Relaxed crystal structures

TaIrGe (F-43m), relaxed in r2SCAN+D4:
{"group": "F-43m", "cell": {"a": 5.972}, "sites": [["Ta", "4a", 0, 0, 0], ["Ge", "4b", 0.5, 0.5, 0.5], ["Ir", "4c", 0.25, 0.25, 0.25]]}

ScGe2F7 (Immm), relaxed in r2SCAN+D4:
{"group": "Immm", "cell": {"a": 5.601, "b": 13.861, "c": 4.029}, "sites": [["Sc", "2a", 0, 0, 0], ["Ge", "4h", 0, 0.3007, 0.5], ["F", "8n", 0.2548, 0.1029, 0], ["F", "4g", 0, 0.3309, 0], ["F", "2c", 0.5, 0.5, 0]]}

ScGe2F7 (C2), relaxed in r2SCAN+D4:
{"group": "I2", "cell": {"a": 5.497, "b": 4.071, "c": 13.401, "beta": 92.06}, "sites": [["Sc", "2a", 0, 0, 0], ["F", "2a", 0, 0.4958, 0], ["Ge", "4c", 0.5022, 0.7086, 0.1729], ["F", "4c", 0.2336, -0.0045, 0.1194], ["F", "4c", 0.7101, -0.0278, 0.088], ["F", "4c", 0.5557, 0.0017, 0.2721]]}

TiGe2TeF6 (Amm2), relaxed in r2SCAN+D4:
{"group": "Amm2", "cell": {"a": 8.592, "b": 5.427, "c": 7.657}, "sites": [["Ti", "2a", 0, 0, 0], ["Ge", "4c", 0.2962, 0, 0.3894], ["Te", "2b", 0.5, 0, 0.6639], ["F", "8f", 0.161, 0.2451, 0.0057], ["F", "2a", 0, 0, 0.2397], ["F", "2a", 0, 0, 0.768]]}

TiGe2TeF6 (Amm2), no spin, relaxed in r2SCAN+D4:
{"group": "Amm2", "cell": {"a": 8.592, "b": 5.427, "c": 7.657}, "sites": [["Ti", "2a", 0, 0, 0], ["Ge", "4c", 0.2962, 0, 0.3894], ["Te", "2b", 0.5, 0, 0.6639], ["F", "2a", 0, 0, 0.2397], ["F", "2a", 0, 0, 0.768], ["F", "8f", 0.161, 0.2451, 0.0057]]}

ZrGe2TeF6 (Amm2), relaxed in r2SCAN+D4:
{"group": "Amm2", "cell": {"a": 8.937, "b": 5.5, "c": 7.613}, "sites": [["Zr", "2a", 0, 0, 0], ["Ge", "4c", 0.3043, 0, 0.3906], ["Te", "2b", 0.5, 0, 0.6648], ["F", "8f", 0.1724, 0.2487, 0.0038], ["F", "2a", 0, 0, 0.26], ["F", "2a", 0, 0, 0.7463]]}

TiGe2TeF6 (P1), no spin, relaxed in r2SCAN+D4:
{"group": "P1", "cell": {"a": 5.479, "b": 3.934, "c": 8.982, "alpha": 103.26, "beta": 83.45, "gamma": 90.07}, "sites": [["Ti", "1a", 0, 0, 0], ["Ge", "1a", 0.4027, 0.6833, 0.3616], ["Ge", "1a", 0.4808, 0.4919, 0.7086], ["Te", "1a", 0.1164, 0.2554, 0.5039], ["F", "1a", 0.0143, 0.491, -0.0117], ["F", "1a", 0.2658, 0.054, 0.1034], ["F", "1a", 0.7847, 0.9275, 0.8563], ["F", "1a", 0.783, 0.0785, 0.1651], ["F", "1a", 0.2588, 0.8846, 0.8121], ["F", "1a", 0.5914, 0.7601, 0.5613]]}

TiGe2TeF6 (P1), relaxed in r2SCAN+D4:
{"group": "P1", "cell": {"a": 5.479, "b": 3.934, "c": 8.982, "alpha": 103.29, "beta": 83.44, "gamma": 90.09}, "sites": [["Ti", "1a", 0, 0, 0], ["Ge", "1a", 0.4028, 0.683, 0.3616], ["Ge", "1a", 0.4808, 0.4919, 0.7085], ["Te", "1a", 0.1164, 0.2552, 0.5039], ["F", "1a", 0.0143, 0.4914, -0.0117], ["F", "1a", 0.2658, 0.0551, 0.1034], ["F", "1a", 0.7848, 0.9279, 0.8562], ["F", "1a", 0.783, 0.0788, 0.1651], ["F", "1a", 0.2589, 0.8847, 0.8121], ["F", "1a", 0.5915, 0.7601, 0.5612]]}

TiGe2F6 (C2/m), relaxed in r2SCAN+D4:
{"group": "C2/m", "cell": {"a": 8.922, "b": 5.249, "c": 6.672, "beta": 110.96}, "sites": [["Ti", "2a", 0, 0, 0], ["Ge", "4i", 0.6263, 0, 0.4419], ["F", "8j", 0.0093, 0.2537, 0.2099], ["F", "4i", 0.2172, 0, 0.0989]]}

ZrGe2F6 (C2/m), relaxed in r2SCAN+D4:
{"group": "C2/m", "cell": {"a": 7.943, "b": 5.281, "c": 6.951, "beta": 101.24}, "sites": [["Zr", "2a", 0, 0, 0], ["Ge", "4i", 0.6418, 0, 0.4362], ["F", "8j", 0.041, 0.2572, 0.2267], ["F", "4i", 0.2452, 0, -0.002]]}

Ge3TeF6 (P1), relaxed in r2SCAN+D4:
{"group": "P1", "cell": {"a": 5.481, "b": 3.866, "c": 8.741, "alpha": 102.77, "beta": 81.36, "gamma": 89.68}, "sites": [["Ge", "1a", 0, 0, 0], ["Ge", "1a", 0.3943, 0.6856, 0.346], ["Ge", "1a", 0.4771, 0.4753, 0.702], ["Te", "1a", 0.1114, 0.2665, 0.5081], ["F", "1a", 0.0165, 0.4932, -0.0116], ["F", "1a", 0.2488, 0.0481, 0.1047], ["F", "1a", 0.7815, 0.9415, 0.8722], ["F", "1a", 0.784, 0.0872, 0.1719], ["F", "1a", 0.239, 0.9072, 0.8178], ["F", "1a", 0.5875, 0.7626, 0.555]]}

TiGe2TeF6 (P1), relaxed in r2SCAN+rVV10:
{"group": "P1", "cell": {"a": 5.394, "b": 3.928, "c": 8.914, "alpha": 103.33, "beta": 83.58, "gamma": 90.19}, "sites": [["Ti", "1a", 0, 0, 0], ["Ge", "1a", 0.4058, 0.6806, 0.3611], ["Ge", "1a", 0.4829, 0.4908, 0.7094], ["Te", "1a", 0.1143, 0.2521, 0.503], ["F", "1a", 0.0135, 0.4917, -0.0121], ["F", "1a", 0.2729, 0.0552, 0.1018], ["F", "1a", 0.7754, 0.9292, 0.8576], ["F", "1a", 0.7843, 0.0801, 0.1684], ["F", "1a", 0.2555, 0.8852, 0.8099], ["F", "1a", 0.5943, 0.7608, 0.5609]]}
